Relaxed structures: P-6m2 InSe(0001) on P63/mmc InGaO3(0001)

3 cells of InSe(0001) on 4 of InGaO3(0001), with [1-100] along [11-20]; the film is strained by −4.7% and −4.7% in the plane and +3.1% along its normal. The learned potential PET-MAD placed the film on the substrate, for up to three pairs of terminations. DFT then relaxed up to 6 Å on each side of the interface, with the rest of the substrate held and the rest of the film rigid, and the same atoms of each slab alone.

The strained slab of P-6m2 InSe(0001) alone (24 In and 24 Se atoms), relaxed in r2SCAN+rVV10:
48
Lattice="-6.643 0 0 3.3215 -5.753 0 0 0 44.8" pbc="T T F"
Se 1.991 -4.599 6.585
Se -1.33 -2.681 6.586
Se -4.652 -0.763 6.586
In -0.223 -4.598 7.956
In -3.546 -2.682 7.956
In -0.223 -0.763 7.957
In -0.219 -4.595 10.728
In -3.54 -2.677 10.728
In -0.218 -0.76 10.728
Se 1.996 -4.595 12.095
Se -1.326 -2.677 12.095
Se -4.647 -0.759 12.095
Se -0.217 -4.586 15.29
Se -3.539 -2.669 15.29
Se -0.217 -0.751 15.29
In -2.432 -4.586 16.66
In 0.89 -2.668 16.66
In -2.432 -0.751 16.66
In -2.433 -4.591 19.434
In 0.889 -2.673 19.434
In -2.433 -0.756 19.434
Se -0.219 -4.59 20.803
Se -3.54 -2.673 20.803
Se -0.219 -0.755 20.803
Se 1.998 -4.588 24
Se -1.324 -2.671 24
Se -4.645 -0.753 24
In -0.217 -4.588 25.37
In -3.538 -2.671 25.37
In -0.217 -0.753 25.37
In -0.219 -4.595 28.142
In -3.54 -2.678 28.142
In -0.219 -0.76 28.142
Se 1.996 -4.595 29.511
Se -1.326 -2.677 29.511
Se -4.647 -0.759 29.511
Se -0.217 -4.586 32.706
Se -3.539 -2.669 32.706
Se -0.217 -0.751 32.706
In -2.432 -4.586 34.076
In 0.89 -2.668 34.076
In -2.432 -0.751 34.076
In -2.436 -4.591 36.846
In 0.886 -2.673 36.846
In -2.436 -0.755 36.846
Se -0.221 -4.592 38.215
Se -3.543 -2.674 38.215
Se -0.221 -0.756 38.215
